Relaxed surfaces of Y4SeTe2 (R-3m)

Miller indices refer to the conventional cell with roughly a = 4.1 Å, c = 41.9 Å. A slab's termination, or an adsorbate's site, needn't be the most stable one. Unless it was free, the lattice is the bulk crystal's, which may come from another functional.

A (10-17) slab (4 Se, 8 Te and 16 Y atoms, net moment 2.8 μB), relaxed in r2SCAN:
28
Lattice="4.0925 0 0 -2.0463 16.2588 0 0 0 24.8761" pbc="T T F"
Te 2.046 4.779 7.314
Se 2.046 9.018 7.502
Y 0 7.027 7.833
Te 2.046 13.281 7.836
Y 0 2.487 7.966
Y 0 10.933 8.204
Y 0 15.728 8.353
Y 2.046 8.876 10.468
Y 2.046 4.154 10.566
Te 0 6.543 10.728
Y 2.046 12.801 10.947
Se 0 10.823 11.023
Y 0 1.239 11.077
Te 0 15.078 11.295
Te 2.046 8.426 13.582
Y 0 6.006 13.799
Y 0 10.703 13.929
Se 2.046 12.681 13.853
Te 0 0.702 14.148
Y 2.046 3.092 14.31
Y 0 14.628 14.408
Y 2.046 7.776 16.523
Y 2.046 12.571 16.673
Y 0 4.758 16.91
Y 0 0.218 17.043
Te 0 10.223 17.04
Se 0 14.486 17.375
Te 2.046 2.467 17.562

A (10-14) slab (4 Se, 8 Te and 16 Y atoms, net moment 1.2 μB), relaxed in r2SCAN:
28
Lattice="4.0925 0 0 0 14.7747 0 0 0 28.4811" pbc="T T F"
Te 2.046 7.426 7.799
Y 0 5.23 8.154
Y 0 9.456 8.844
Se 2.046 11.446 8.911
Te 2.046 0.709 10.022
Y 0 13.149 9.962
Y 0 3.023 10.92
Y 2.046 6.028 10.957
Te 0 8.336 11.567
Y 2.046 10.655 11.789
Se 0 12.459 12.689
Y 2.046 14.435 12.981
Te 0 1.815 13.732
Y 2.046 4.194 14.058
Y 0 7.18 14.423
Te 2.046 9.559 14.749
Y 0 11.714 15.5
Se 2.046 13.69 15.792
Y 0 0.719 16.692
Te 2.046 3.038 16.914
Y 0 5.346 17.524
Y 2.046 8.351 17.561
Te 0 10.665 18.459
Y 2.046 12.999 18.519
Y 2.046 1.918 19.637
Se 0 14.703 19.57
Y 2.046 6.144 20.327
Te 0 3.948 20.682

A (1 0 -1 10) slab (4 Se, 8 Te and 16 Y atoms, net moment 2.6 μB), relaxed in r2SCAN with the first 11 atoms held:
28
Lattice="4.0925 0 0 0 18.3175 0 0 0 25.7105" pbc="T T F"
Se 2.046 11.46 10.865
Y 0 9.48 10.99
Te 2.046 7.196 11.372
Y 0 4.862 11.795
Y 2.046 2.026 12.643
Te 0 18.01 13.067
Y 2.046 15.725 13.449
Se 0 13.746 13.574
Y 2.046 11.766 13.698
Te 0 9.482 14.08
Y 2.046 7.148 14.504
Te 0 13.161 7.567
Se 0 9.024 7.994
Y 2.046 11.076 8.131
Te 0 4.846 8.348
Y 2.046 7.098 8.481
Y 2.046 2.786 9.405
Y 0 18.173 10.128
Te 2.046 15.788 10.263
Y 0 13.509 10.617
Y 0 4.272 15.416
Y 0 18.008 15.976
Te 2.046 1.966 16.078
Y 0 14.059 16.293
Se 2.046 16.058 16.476
Y 0 9.287 17.035
Te 2.046 11.815 16.968
Y 2.046 6.354 17.666

A (1 0 -1 10) slab (4 Se, 8 Te and 16 Y atoms, net moment 3.8 μB), relaxed in r2SCAN:
28
Lattice="4.0925 0 0 0 18.3175 0 0 0 25.2863" pbc="T T F"
Te 2.046 1.925 7.792
Y 0 4.322 8.151
Se 2.046 15.946 8.154
Y 0 17.976 8.571
Te 2.046 11.703 8.711
Y 0 14.021 8.826
Y 0 9.524 9.718
Y 2.046 6.569 10.436
Y 2.046 1.929 10.93
Te 0 4.226 11.086
Y 2.046 16.312 11.087
Se 0 0.003 11.399
Te 0 14.045 11.755
Y 2.046 11.66 12.051
Y 0 8.944 13.235
Te 2.046 6.558 13.532
Se 2.046 2.282 13.887
Y 0 4.291 14.2
Te 2.046 16.378 14.2
Y 0 0.357 14.357
Y 0 14.034 14.85
Y 2.046 11.079 15.569
Y 2.046 6.583 16.46
Te 0 8.901 16.575
Y 2.046 2.627 16.715
Se 0 4.658 17.132
Y 2.046 16.281 17.136
Te 0 0.361 17.494

A (1 0 -1 13) slab (5 Se, 10 Te and 20 Y atoms, net moment 3.9 μB), relaxed in r2SCAN with the first 13 atoms held:
35
Lattice="4.0925 0 0 -2.0463 20.7807 0 0 0 26.9661" pbc="T T F"
Y 0 8.357 11.477
Y 2.046 19.342 11.701
Te 2.046 6.142 12.154
Te 0 17.084 12.425
Y 0 3.883 12.878
Y 2.046 14.869 13.101
Se 0 12.922 13.483
Y 2.046 10.976 13.865
Y 2.046 1.181 14.088
Te 0 8.761 14.541
Te 2.046 19.703 14.813
Y 2.046 6.502 15.265
Y 0 17.488 15.489
Te 0 11.535 7.551
Y 2.046 9.566 8.451
Y 2.046 19.779 8.475
Se 0 7.499 8.572
Y 2.046 5.64 9.295
Te 0 3.405 9.457
Y 0 16.942 9.462
Te 2.046 14.532 9.938
Y 2.046 1.305 10.523
Y 0 12.277 10.494
Se 2.046 10.344 11.112
Se 2.046 15.501 15.854
Y 0 3.759 16.443
Y 0 13.567 16.472
Te 2.046 11.312 17.029
Te 2.046 1.659 17.509
Y 0 8.903 17.504
Y 2.046 20.205 17.671
Se 0 18.346 18.394
Y 2.046 6.066 18.491
Y 2.046 16.279 18.515
Te 0 14.31 19.415
